Relaxed surfaces of La2RhZn (P21/m)

Miller indices refer to the conventional cell with roughly a = 6.3 Å, b = 4.1 Å, c = 8.7 Å, beta = 110.7°. A slab's termination, or an adsorbate's site, needn't be the most stable one. Unless it was free, the lattice is the bulk crystal's, which may come from another functional.

A (010) slab (8 La, 4 Rh and 4 Zn atoms), relaxed in RPBE with the first 8 atoms held:
16
Lattice="6.378 0 0 -3.12 8.212 0 0 0 21.8447" pbc="T T F"
La 4.796 0.402 9.888
Rh 1.321 1.71 9.888
La 3.143 4.846 9.888
Zn 0.102 5.868 9.888
Zn 3.156 2.344 11.956
La 0.115 3.366 11.956
Rh 1.937 6.502 11.956
La -1.538 7.81 11.956
Zn 3.31 2.326 7.825
La -1.619 7.718 7.906
La 0.268 3.399 7.976
Rh 2.025 6.527 8.099
Rh 1.233 1.685 13.746
La 4.877 0.494 13.938
La 2.99 4.813 13.869
Zn -0.052 5.886 14.02

A (010) slab (8 La, 4 Rh and 4 Zn atoms), relaxed in RPBE with the first 8 atoms held:
16
Lattice="6.378 0 0 -3.12 8.212 0 0 0 21.8447" pbc="T T F"
Zn 3.31 2.326 6.575
La 0.268 3.399 6.726
La -1.619 7.718 6.656
Rh 2.025 6.527 6.849
La 4.796 0.402 8.638
Rh 1.321 1.71 8.638
La 3.143 4.846 8.638
Zn 0.102 5.868 8.638
Zn 3.19 2.345 10.623
La 0.026 3.322 10.714
La -1.687 7.812 10.855
Rh 1.674 6.532 11.182
Rh 1.59 1.886 12.546
La 2.838 4.633 12.815
La 4.535 0.524 12.853
Zn -0.258 5.762 12.863

A (010) slab with CO added as an adsorbate (1 C, 8 La, 1 O, 4 Rh and 4 Zn atoms), relaxed in RPBE with the first 8 atoms held:
18
Lattice="6.378 0 0 -3.12 8.212 0 0 0 21.8447" pbc="T T F"
Zn 3.31 2.326 6.575
La 0.268 3.399 6.726
La -1.619 7.718 6.656
Rh 2.025 6.527 6.849
La 4.796 0.402 8.638
Rh 1.321 1.71 8.638
La 3.143 4.846 8.638
Zn 0.102 5.868 8.638
La 0.028 3.309 10.608
Zn 3.19 2.345 10.65
La -1.666 7.781 10.843
Rh 1.769 6.504 11.14
Rh 1.689 1.761 12.735
Zn -0.206 5.69 12.734
La 2.896 4.661 12.752
La 4.503 0.512 12.959
C 0.777 1.004 14.155
O 0.001 0.53 14.952

A (010) slab with CO added as an adsorbate (1 C, 8 La, 1 O, 4 Rh and 4 Zn atoms), relaxed in RPBE with the first 8 atoms held:
18
Lattice="6.378 0 0 -3.12 8.212 0 0 0 21.8447" pbc="T T F"
Zn 3.31 2.326 6.575
La 0.268 3.399 6.726
La -1.619 7.718 6.656
Rh 2.025 6.527 6.849
La 4.796 0.402 8.638
Rh 1.321 1.71 8.638
La 3.143 4.846 8.638
Zn 0.102 5.868 8.638
La -0.095 3.352 10.532
Zn 3.075 2.276 10.595
Rh 1.254 6.307 11.193
La -1.354 7.721 11.176
La 4.724 0.416 12.906
C 2.272 1.287 12.915
Rh 0.456 2.287 12.872
La 2.968 4.02 13.044
Zn -0.129 5.05 13.057
O 3.054 1.796 13.932
